Relaxed structures from a DFT study of O on C's site next to a vacancy of C in SiC (F-43m)

They can include metastable forms and reference structures, such as a clean host or a free molecule. Learned potentials proposed many of the starting structures, and made any amorphous part.

A periodic cell (C126OSi128, charge +2), relaxed in HSE06:
255
Lattice="-8.6979 8.6979 8.6979 8.6979 -8.6979 8.6979 8.6979 8.6979 -8.6979" pbc="T T T"
Si 8.637 6.503 -6.479
Si 6.526 8.691 -6.518
C 5.437 7.611 -5.436
C 9.762 7.551 -5.426
C 5.437 11.954 -5.437
Si 8.687 4.338 -4.327
Si 6.505 6.526 -4.336
Si 10.854 6.505 -4.302
Si 4.345 8.703 -4.345
Si 8.671 8.694 -4.326
Si 6.521 10.873 -4.347
C 7.607 3.259 -3.26
C 11.953 3.252 -3.252
C 5.431 5.437 -3.262
C 7.6 7.604 -3.252
C 5.433 9.79 -3.258
C 9.773 5.424 -3.244
C 3.257 11.99 -3.23
Si 4.366 2.227 -2.226
Si 8.704 2.176 -2.173
Si 13.05 2.165 -2.165
Si 10.87 4.34 -2.157
Si 6.525 4.355 -2.173
Si 4.344 6.526 -2.173
Si 8.689 6.521 -2.157
Si 6.513 8.702 -2.165
Si 4.345 10.881 -2.169
Si 2.186 13.107 -2.13
C 3.268 1.179 -1.176
C 11.96 1.083 -1.084
C 5.44 3.271 -1.097
C 9.784 3.258 -1.081
C 14.135 3.258 -1.084
C 3.261 5.436 -1.09
C 7.606 5.436 -1.081
C 11.957 5.432 -1.081
C 5.432 7.612 -1.084
C 9.78 7.609 -1.081
C 3.257 9.791 -1.085
C 7.606 9.787 -1.084
C 1.097 11.999 -1.047
Si 0.015 0.004 -0.002
Si 8.701 0.004 -0.004
Si 2.195 2.193 -0.026
Si 6.507 2.159 -0.02
Si 10.872 2.171 0.005
Si 8.688 4.34 0.005
Si 13.047 4.344 0.006
Si 4.352 4.353 -0.004
Si 2.176 6.522 -0.003
Si 6.519 6.524 0.005
Si 10.866 6.518 0.007
Si 4.345 8.698 0.001
Si 8.692 8.699 0.006
Si 2.172 10.864 0.003
C 5.379 1.031 1.046
C 11.957 -1.082 1.086
C 1.118 1.067 1.076
C 9.782 1.088 1.09
C 14.144 1.076 1.087
C 7.592 3.244 1.086
C -1.077 3.251 1.085
C 3.262 3.26 1.082
C 11.961 3.257 1.091
C 1.091 5.433 1.083
C 5.436 5.434 1.09
C 9.777 5.428 1.09
C -1.086 7.608 1.084
C 3.266 7.608 1.086
C 7.605 7.612 1.091
C 1.088 9.783 1.086
C 5.425 9.795 1.087
C -1.099 11.949 1.1
C 3.231 11.993 1.084
C -1.055 16.278 1.084
O 0.907 13.955 1.274
Si 6.5 -0.011 2.145
Si 4.337 2.152 2.145
Si 8.699 -2.168 2.171
Si 13.039 -2.167 2.171
Si 2.082 -0.01 2.241
Si 10.87 0.006 2.179
Si 0.005 2.178 2.183
Si 8.689 2.17 2.175
Si 13.049 2.17 2.177
Si -2.171 4.344 2.175
Si 6.518 4.34 2.175
Si 10.869 4.345 2.177
Si 2.18 4.35 2.171
Si 0.006 6.52 2.168
Si 4.355 6.521 2.179
Si 8.694 6.521 2.177
Si 2.181 8.691 2.171
Si 6.519 8.7 2.177
Si -0.008 10.847 2.177
Si 4.342 10.875 2.18
Si 2.154 12.986 2.219
C 5.387 -1.094 3.236
C 3.254 1.038 3.236
C 7.604 -3.255 3.259
C 11.955 -3.249 3.251
C 9.78 -1.081 3.263
C -1.08 1.078 3.26
C 7.587 1.076 3.25
C 11.957 1.096 3.272
C 5.424 3.239 3.251
C 1.094 3.256 3.259
C 9.779 3.262 3.268
C -1.078 5.43 3.252
C 3.268 5.432 3.263
C 7.611 5.43 3.268
C 11.958 5.435 3.263
C 1.1 7.607 3.251
C 5.445 7.609 3.272
C 9.783 7.609 3.263
C -1.087 9.779 3.257
C 3.262 9.786 3.262
C 7.605 9.786 3.261
C 1.07 11.944 3.273
C -1.103 14.118 3.273
C 3.202 14.111 3.272
Si 8.697 -4.346 4.348
Si 13.041 -4.332 4.333
Si 6.515 -2.186 4.348
Si 10.869 -2.169 4.347
Si 8.688 0.005 4.345
Si 2.163 2.166 4.348
Si 6.517 2.169 4.345
Si 0.002 4.348 4.348
Si 4.353 4.34 4.345
Si -2.161 6.523 4.332
Si 2.18 6.52 4.347
Si 0.016 8.692 4.333
Si -2.171 10.876 4.336
Si 4.337 -0.011 4.362
Si 10.87 2.191 4.363
Si 8.704 4.355 4.358
Si 6.539 6.521 4.363
Si 4.354 8.694 4.353
Si 2.177 10.855 4.362
Si 6.524 10.87 4.351
Si 4.344 13.02 4.372
C 7.606 -5.434 5.434
C 5.421 -3.264 5.432
C 9.78 -3.257 5.432
C 3.252 -1.096 5.443
C 7.595 -1.086 5.427
C 11.957 -1.084 5.437
C 1.085 1.073 5.432
C 5.429 1.08 5.433
C 9.779 1.099 5.445
C 3.263 3.247 5.427
C -1.085 3.257 5.434
C 7.612 3.263 5.44
C -3.246 5.429 5.414
C 1.092 5.431 5.432
C 5.447 5.431 5.445
C -5.424 7.623 5.432
C -1.059 7.608 5.403
C 3.265 7.608 5.437
C -3.25 9.798 5.416
C 1.088 9.781 5.436
C 5.44 9.782 5.44
C 9.799 5.451 5.455
C 7.64 7.607 5.467
Si 6.521 -4.353 6.526
Si 10.872 -4.343 6.514
Si 4.345 -2.18 6.536
Si 8.692 -2.176 6.519
Si 2.169 -0.004 6.536
Si 6.519 -0.002 6.524
Si 10.868 0.001 6.523
Si -0.005 2.173 6.526
Si 4.347 2.17 6.524
Si 8.694 2.184 6.53
Si -2.172 4.349 6.518
Si 2.173 4.344 6.519
Si 6.533 4.346 6.53
Si -4.3 6.54 6.487
Si 0.006 6.524 6.514
Si 4.35 6.52 6.523
Si -2.123 8.715 6.472
Si 2.177 8.694 6.525
Si 6.532 8.695 6.529
Si 8.758 6.535 6.567
C -3.171 7.617 7.522
C 7.619 -7.615 7.617
C 9.782 -5.434 7.605
C 7.606 -3.263 7.608
C 5.434 -1.089 7.612
C 9.782 -1.088 7.607
C 3.26 1.085 7.612
C 7.611 1.09 7.612
C -3.267 3.27 7.617
C 1.086 3.258 7.608
C 5.439 3.262 7.612
C -1.086 5.434 7.605
C 3.261 5.433 7.607
C 1.086 7.61 7.608
C 5.442 7.606 7.613
C -1.078 9.789 7.601
C 7.65 5.447 7.651
C -5.387 5.514 7.662
C -7.533 7.661 7.662
Si -4.342 8.705 8.473
Si 6.527 -6.528 8.699
Si 8.7 -4.348 8.693
Si 6.523 -2.178 8.699
Si 4.343 -0.005 8.701
Si 8.697 -0.006 8.695
Si -2.18 2.179 8.699
Si 2.171 2.174 8.699
Si 6.509 2.161 8.695
Si 4.342 4.348 8.695
Si 8.648 4.299 8.707
Si -4.346 4.364 8.696
Si 0 4.351 8.693
Si -2.157 6.544 8.672
Si 2.172 6.525 8.695
Si 6.515 6.521 8.701
Si -6.011 7.035 8.667
Si 4.348 8.695 8.699
C 5.439 -3.267 9.786
C 3.257 -1.091 9.787
C 1.081 1.09 9.786
C 5.432 1.083 9.785
C -1.098 3.272 9.783
C 3.259 3.264 9.782
C 1.083 5.44 9.781
C 5.433 5.438 9.784
C -3.282 5.468 9.773
C -1.09 7.612 9.78
Si 4.348 -2.178 10.872
Si 2.17 0 10.872
Si 6.522 -0.006 10.868
Si -0.005 2.178 10.873
Si 4.342 2.174 10.868
Si 6.498 4.342 10.874
Si -2.172 4.354 10.881
Si 2.171 4.356 10.866
Si -4.36 6.432 10.938
C 5.439 -1.09 11.954
C 3.259 1.09 11.954
C -3.271 3.27 11.958
C 1.08 3.271 11.95
C 5.43 3.263 11.955
Si 4.35 -4.348 13.044
Si 2.182 -2.166 13.046
Si 0 0.001 13.045
Si 4.358 0.009 13.034
Si 2.174 2.189 13.03
C 1.08 1.103 14.112
C 3.259 3.29 14.101
Si 2.19 0.05 15.185
Si -0.001 2.177 15.216

A periodic cell (C126OSi128, charge +1, net moment 1 μB), relaxed in HSE06:
255
Lattice="-8.6979 8.6979 8.6979 8.6979 -8.6979 8.6979 8.6979 8.6979 -8.6979" pbc="T T T"
Si 8.639 6.511 -6.477
Si 6.526 8.695 -6.518
C 9.755 7.563 -5.434
C 7.611 9.783 -5.437
C 5.432 11.96 -5.432
Si 8.688 4.339 -4.33
Si 6.506 6.527 -4.337
Si 10.858 6.51 -4.33
Si 4.345 8.704 -4.345
Si 8.676 8.691 -4.339
Si 6.519 10.874 -4.346
C 7.608 3.259 -3.259
C 5.431 5.437 -3.261
C 9.776 5.427 -3.254
C 3.259 7.614 -3.261
C 7.599 7.606 -3.255
C 5.432 9.789 -3.258
C 3.256 11.994 -3.221
Si 4.361 2.22 -2.212
Si 8.704 2.176 -2.172
Si 13.049 2.167 -2.168
Si 10.871 4.343 -2.165
Si 6.525 4.355 -2.172
Si 4.344 6.526 -2.172
Si 8.692 6.523 -2.165
Si 6.516 8.7 -2.168
Si 4.347 10.88 -2.167
Si 2.197 13.124 -2.106
C 3.27 1.174 -1.156
C 7.622 1.093 -1.093
C 11.96 1.084 -1.083
C 5.442 3.274 -1.093
C 9.786 3.261 -1.083
C 14.131 3.262 -1.087
C 3.26 5.437 -1.088
C 7.61 5.437 -1.083
C 11.957 5.435 -1.086
C 5.433 7.612 -1.083
C 9.783 7.608 -1.086
C 3.257 9.789 -1.083
C 7.61 9.782 -1.087
C 1.097 12 -1.041
Si 0.015 0.016 -0.002
Si 8.701 0.003 -0.001
Si 13.046 -0.002 0.002
Si 2.179 2.195 -0.019
Si 6.512 2.164 -0.014
Si 10.873 2.174 0.005
Si 8.692 4.344 0.004
Si 13.045 4.348 0.003
Si 4.351 4.353 -0.001
Si 2.173 6.522 -0.002
Si 6.522 6.524 0.005
Si 10.868 6.52 0.004
Si 4.347 8.698 0.002
Si 8.697 8.696 0.003
Si 2.173 10.866 0.007
C 11.957 -1.083 1.088
C 5.397 1.049 1.053
C 1.062 1.124 1.076
C 9.784 1.09 1.091
C 14.14 1.08 1.089
C 3.26 3.264 1.082
C 7.599 3.251 1.088
C 11.96 3.26 1.091
C 1.087 5.436 1.084
C 5.438 5.436 1.091
C 9.78 5.432 1.091
C 3.266 7.608 1.088
C 7.609 7.612 1.091
C 1.086 9.781 1.086
C 5.429 9.792 1.089
C -1.102 11.945 1.101
C 3.235 11.988 1.085
C -1.059 16.283 1.085
O 0.9 13.947 1.278
Si 2.07 -0.03 2.135
Si 6.498 -0.016 2.147
Si 4.332 2.15 2.147
Si 8.699 -2.172 2.172
Si 13.039 -2.169 2.172
Si 10.87 0.008 2.181
Si -0.013 2.195 2.177
Si 8.691 2.172 2.178
Si 13.048 2.174 2.18
Si 6.521 4.342 2.178
Si 10.871 4.349 2.181
Si 2.177 4.35 2.172
Si 0.002 6.521 2.171
Si 4.356 6.522 2.181
Si 8.697 6.522 2.181
Si 2.18 8.691 2.172
Si 6.523 8.699 2.18
Si -0.01 10.846 2.178
Si 4.346 10.875 2.18
Si 2.161 12.988 2.221
C 5.38 -1.111 3.208
C 3.238 1.032 3.209
C 11.956 -3.252 3.253
C 9.782 -1.08 3.264
C 14.132 -1.086 3.261
C 7.59 1.077 3.251
C 11.956 1.099 3.275
C 5.425 3.242 3.251
C 1.086 3.263 3.259
C 9.781 3.266 3.273
C -1.084 5.435 3.257
C 3.268 5.434 3.264
C 7.614 5.432 3.273
C -3.262 7.61 3.261
C 1.097 7.607 3.253
C 5.448 7.608 3.275
C -1.089 9.778 3.26
C 3.262 9.784 3.261
C 7.611 9.782 3.266
C 1.069 11.941 3.271
C 5.434 11.96 3.261
C -1.106 14.117 3.271
C 3.214 14.104 3.265
Si 8.698 -4.348 4.348
Si 13.04 -4.335 4.337
Si 6.502 -2.185 4.326
Si 10.869 -2.169 4.347
Si 4.328 -0.02 4.324
Si 8.687 0.005 4.345
Si 2.164 2.155 4.326
Si 6.517 2.168 4.343
Si 0.001 4.35 4.348
Si 4.353 4.339 4.345
Si -2.166 6.524 4.342
Si 2.18 6.52 4.347
Si -4.343 8.704 4.347
Si 0.013 8.692 4.337
Si -2.174 10.874 4.342
Si 10.871 2.196 4.37
Si -4.35 4.355 4.357
Si 8.708 4.359 4.368
Si 6.544 6.523 4.37
Si 4.354 8.694 4.353
Si 2.177 10.855 4.361
Si 6.525 10.868 4.352
Si 4.342 13.026 4.359
C 7.606 -5.434 5.434
C 11.958 -5.41 5.411
C 5.421 -3.264 5.425
C 9.781 -3.256 5.432
C 3.252 -1.097 5.43
C 7.592 -1.088 5.419
C 1.085 1.073 5.425
C 5.422 1.074 5.417
C 9.78 1.099 5.447
C 3.26 3.243 5.419
C -1.086 3.258 5.434
C 7.612 3.264 5.442
C -3.251 5.435 5.428
C 1.092 5.432 5.432
C 5.448 5.431 5.447
C -5.424 7.623 5.443
C -1.062 7.609 5.411
C 3.265 7.608 5.437
C -3.251 9.796 5.425
C 1.088 9.781 5.437
C 5.439 9.781 5.44
C 3.257 11.948 5.443
C 9.802 5.454 5.467
C 7.645 7.606 5.477
Si 8.696 -6.52 6.521
Si 6.518 -4.35 6.52
Si 10.87 -4.341 6.516
Si 4.343 -2.178 6.523
Si 8.687 -2.174 6.514
Si 2.171 -0.005 6.523
Si 6.514 -0.003 6.513
Si 10.868 0.002 6.525
Si -0.001 2.169 6.52
Si 4.345 2.166 6.513
Si 8.696 2.187 6.533
Si -2.172 4.347 6.521
Si 2.174 4.339 6.514
Si 6.536 4.348 6.533
Si -4.313 6.54 6.517
Si 0.007 6.522 6.516
Si 4.35 6.519 6.525
Si -6.507 8.734 6.517
Si -2.129 8.711 6.486
Si 2.177 8.694 6.526
Si 6.531 8.697 6.531
Si 8.775 6.546 6.592
C -3.176 7.619 7.541
C 7.609 -7.61 7.615
C 9.778 -5.426 7.603
C 7.602 -3.259 7.605
C 5.431 -1.088 7.606
C 9.779 -1.088 7.605
C 3.26 1.083 7.606
C 7.608 1.089 7.608
C -3.261 3.26 7.615
C 1.09 3.254 7.605
C 5.437 3.259 7.608
C -1.078 5.429 7.603
C 3.26 5.431 7.606
C 1.088 7.61 7.61
C 5.44 7.606 7.615
C 7.651 5.447 7.657
C -5.387 5.53 7.694
C -7.517 7.66 7.695
Si -4.339 8.708 8.521
Si 6.522 -6.521 8.699
Si 8.692 -4.344 8.694
Si 6.518 -2.175 8.696
Si 4.342 -0.006 8.697
Si 8.693 -0.006 8.694
Si -2.172 2.174 8.699
Si 2.173 2.169 8.696
Si 6.507 2.159 8.694
Si 0.005 4.344 8.694
Si 4.342 4.345 8.694
Si 8.65 4.301 8.716
Si -4.334 4.365 8.696
Si -2.154 6.528 8.679
Si 2.173 6.523 8.696
Si 6.516 6.523 8.705
Si -5.978 7.067 8.859
C 7.6 -5.427 9.784
C 5.431 -3.259 9.786
C 3.258 -1.091 9.786
C 7.608 -1.089 9.783
C 1.089 1.083 9.786
C 5.43 1.081 9.786
C -1.078 3.252 9.784
C 3.259 3.26 9.783
C -3.226 5.411 9.774
C 1.086 5.437 9.782
C 5.431 5.435 9.784
C -1.085 7.609 9.78
Si -4.382 6.419 10.832
Si 6.517 -4.344 10.874
Si 4.345 -2.175 10.875
Si 2.173 -0.003 10.875
Si 6.519 -0.007 10.871
Si 0.005 2.168 10.874
Si 4.341 2.171 10.871
Si -2.154 4.337 10.875
Si 6.497 4.34 10.876
Si 2.172 4.351 10.869
C 3.259 -3.26 11.967
C 1.088 -1.089 11.967
C 3.26 1.087 11.959
C 1.085 3.265 11.955
C 5.428 3.26 11.958
C -1.087 5.436 11.957
Si 2.175 2.183 13.04
Si 2.184 -2.165 13.059
Si 0.005 0 13.055
C 1.085 1.098 14.126

A periodic cell (C126OSi128), relaxed in r2SCAN:
255
Lattice="-8.7133 8.7133 8.7133 8.7133 -8.7133 8.7133 8.7133 8.7133 -8.7133" pbc="T T T"
Si 8.658 6.533 -6.485
Si 6.538 8.713 -6.53
C 9.765 7.587 -5.441
C 7.619 9.805 -5.446
C 5.439 11.984 -5.441
Si 10.88 6.524 -4.357
Si 4.353 8.719 -4.354
Si 8.695 8.705 -4.353
Si 6.529 10.893 -4.355
Si 8.704 4.348 -4.341
Si 6.518 6.538 -4.345
C 7.621 3.265 -3.266
C 5.44 5.447 -3.267
C 9.795 5.439 -3.265
C 7.61 7.621 -3.261
C 5.44 9.804 -3.264
C 3.261 12.011 -3.229
Si 4.363 2.216 -2.206
Si 8.718 2.179 -2.176
Si 13.071 2.171 -2.173
Si 6.536 4.362 -2.176
Si 10.891 4.352 -2.175
Si 4.352 6.538 -2.175
Si 8.709 6.534 -2.175
Si 6.528 8.714 -2.173
Si 4.356 10.9 -2.172
Si 2.211 13.156 -2.1
C 7.635 1.095 -1.094
C 11.981 1.085 -1.085
C 16.326 1.097 -1.088
C 3.276 1.169 -1.147
C 5.452 3.279 -1.094
C 9.804 3.268 -1.087
C 14.152 3.271 -1.091
C 3.266 5.447 -1.09
C 7.624 5.448 -1.087
C 11.977 5.446 -1.092
C 5.441 7.625 -1.085
C 9.802 7.621 -1.092
C 3.262 9.807 -1.084
C 7.627 9.796 -1.091
C 5.453 11.97 -1.088
C 1.099 12.021 -1.042
Si 0.017 0.022 -0.009
Si 8.714 0.001 0
Si 13.07 -0.002 0.003
Si 2.172 2.196 -0.015
Si 6.527 2.171 -0.01
Si 10.892 2.178 0.004
Si 4.357 4.358 0
Si 8.71 4.354 0.004
Si 13.066 4.359 0
Si 2.176 6.534 -0.002
Si 6.534 6.536 0.004
Si 10.888 6.532 0.001
Si 4.354 8.714 0.003
Si 2.178 10.889 0.008
C 11.978 -1.086 1.09
C 5.42 1.064 1.062
C 9.802 1.092 1.093
C 14.163 1.084 1.09
C 1.027 1.16 1.077
C 3.264 3.272 1.083
C 7.617 3.261 1.09
C 11.981 3.268 1.093
C 1.087 5.447 1.085
C 5.449 5.446 1.093
C 9.8 5.444 1.092
C 3.27 7.622 1.09
C 7.624 7.624 1.093
C 1.086 9.797 1.088
C 5.44 9.807 1.09
C 3.244 12.006 1.087
C -1.064 16.315 1.087
O 0.899 13.97 1.285
Si 2.066 -0.04 2.069
Si 13.063 -2.174 2.176
Si 6.508 -0.02 2.154
Si 10.889 0.007 2.184
Si -0.024 2.209 2.175
Si 4.337 2.152 2.154
Si 8.707 2.178 2.183
Si 13.07 2.18 2.184
Si 2.178 4.356 2.176
Si 6.534 4.351 2.183
Si 10.891 4.359 2.187
Si 0 6.533 2.175
Si 4.364 6.533 2.184
Si 8.715 6.535 2.187
Si 2.182 8.707 2.176
Si 6.536 8.714 2.184
Si -0.009 10.867 2.182
Si 4.356 10.895 2.183
Si 2.176 13.015 2.228
C 5.394 -1.121 3.206
C 3.235 1.038 3.206
C 11.977 -3.259 3.26
C 9.8 -1.083 3.269
C 14.156 -1.089 3.266
C 7.608 1.08 3.257
C 11.977 1.1 3.279
C 1.083 3.273 3.264
C 5.436 3.252 3.257
C 9.799 3.273 3.279
C -1.089 5.447 3.264
C 3.273 5.444 3.269
C 7.629 5.443 3.279
C -3.269 7.624 3.269
C 1.097 7.621 3.26
C 5.456 7.621 3.279
C -1.092 9.795 3.266
C 3.268 9.8 3.266
C 7.627 9.797 3.273
C 1.073 11.961 3.275
C 5.448 11.976 3.267
C -1.109 14.143 3.275
C 3.23 14.122 3.272
Si 13.063 -4.346 4.348
Si 6.509 -2.187 4.322
Si 4.332 -0.025 4.309
Si 2.169 2.153 4.322
Si 6.528 2.172 4.349
Si 0.01 8.706 4.348
Si 8.714 -4.356 4.355
Si 10.887 -2.173 4.355
Si 8.702 0.005 4.353
Si 10.892 2.2 4.379
Si 4.361 4.346 4.353
Si -4.358 4.364 4.37
Si 0 4.357 4.355
Si 8.727 4.37 4.38
Si -2.173 6.535 4.354
Si 2.183 6.531 4.355
Si 6.556 6.536 4.379
Si -4.354 8.716 4.362
Si 4.362 8.71 4.36
Si -2.18 10.891 4.353
Si 2.181 10.875 4.368
Si 6.536 10.886 4.359
Si 4.348 13.052 4.36
C 7.62 -5.444 5.443
C 11.98 -5.422 5.425
C 5.432 -3.27 5.432
C 9.799 -3.262 5.441
C 3.258 -1.098 5.431
C 7.606 -1.092 5.426
C 11.978 -1.086 5.447
C 1.086 1.076 5.432
C 5.43 1.074 5.42
C 3.264 3.25 5.426
C -1.087 3.263 5.443
C -3.257 5.447 5.44
C 1.094 5.443 5.441
C -1.066 7.623 5.425
C 3.271 7.621 5.447
C -3.258 9.812 5.438
C 1.09 9.797 5.447
C 5.447 9.797 5.449
C 9.798 1.101 5.457
C 7.626 3.27 5.452
C 5.458 5.442 5.457
C 9.82 5.464 5.481
C -5.434 7.636 5.457
C 7.654 7.619 5.485
C 3.264 11.967 5.453
Si 8.71 -6.533 6.532
Si 6.528 -4.356 6.528
Si 10.888 -4.35 6.528
Si 4.35 -2.18 6.526
Si 8.701 -2.177 6.523
Si 2.176 -0.007 6.526
Si 6.524 -0.003 6.518
Si 10.887 0.003 6.537
Si 0 2.171 6.528
Si 4.353 2.167 6.518
Si 8.713 2.193 6.546
Si 2.179 4.345 6.523
Si -2.176 4.354 6.532
Si 6.549 4.357 6.546
Si -4.333 6.545 6.547
Si 0.007 6.532 6.528
Si 4.359 6.531 6.537
Si -6.525 8.738 6.547
Si -2.142 8.721 6.508
Si 2.18 8.709 6.538
Si 6.542 8.713 6.541
Si 8.799 6.568 6.614
C 9.792 -5.432 7.614
C 7.614 -3.262 7.616
C 5.44 -1.089 7.616
C 9.796 -1.09 7.618
C 3.267 1.083 7.616
C 7.62 1.09 7.619
C 1.094 3.257 7.616
C 5.446 3.264 7.619
C -1.075 5.436 7.614
C 3.266 5.439 7.618
C -3.188 7.633 7.566
C 1.09 7.623 7.623
C 5.449 7.62 7.629
C -5.392 5.528 7.705
C 7.664 5.456 7.672
C -7.542 7.679 7.705
Si -4.347 8.723 8.576
Si 6.531 -6.528 8.713
Si 8.703 -4.351 8.708
Si 6.527 -2.178 8.709
Si 0.002 -0.004 8.714
Si 4.35 -0.006 8.709
Si 8.708 -0.005 8.708
Si -2.172 2.175 8.713
Si 2.179 2.171 8.709
Si 6.52 2.163 8.708
Si 0.006 4.347 8.708
Si 8.67 4.314 8.732
Si -4.335 4.374 8.705
Si 4.351 4.351 8.708
Si -2.161 6.529 8.699
Si 2.176 6.533 8.711
Si 6.532 6.535 8.722
Si -5.941 7.129 9.053
C 7.6 -5.424 9.802
C 5.436 -3.26 9.802
C 3.264 -1.092 9.803
C 7.62 -1.091 9.799
C 1.096 1.079 9.802
C 5.439 1.083 9.802
C -1.067 3.244 9.802
C 3.266 3.264 9.799
C 7.609 3.253 9.814
C -3.197 5.385 9.791
C 1.09 5.444 9.799
C 5.44 5.444 9.801
C -1.086 7.621 9.797
Si -4.397 6.423 10.782
Si 6.522 -4.346 10.893
Si 4.351 -2.177 10.896
Si 2.179 -0.005 10.896
Si 6.529 -0.007 10.891
Si 0.01 2.166 10.893
Si 4.349 2.173 10.891
Si -2.149 4.333 10.889
Si 6.51 4.348 10.895
Si 2.176 4.357 10.888
Si -0.001 6.535 10.889
C 3.265 -3.265 11.989
C 1.092 -1.091 11.989
C 3.267 1.088 11.982
C 1.09 3.269 11.977
C 5.438 3.265 11.98
C -1.084 5.44 11.978
Si 2.188 -2.168 13.089
Si 0.007 -0.001 13.084
Si 2.178 2.184 13.067
C 1.09 1.1 14.154
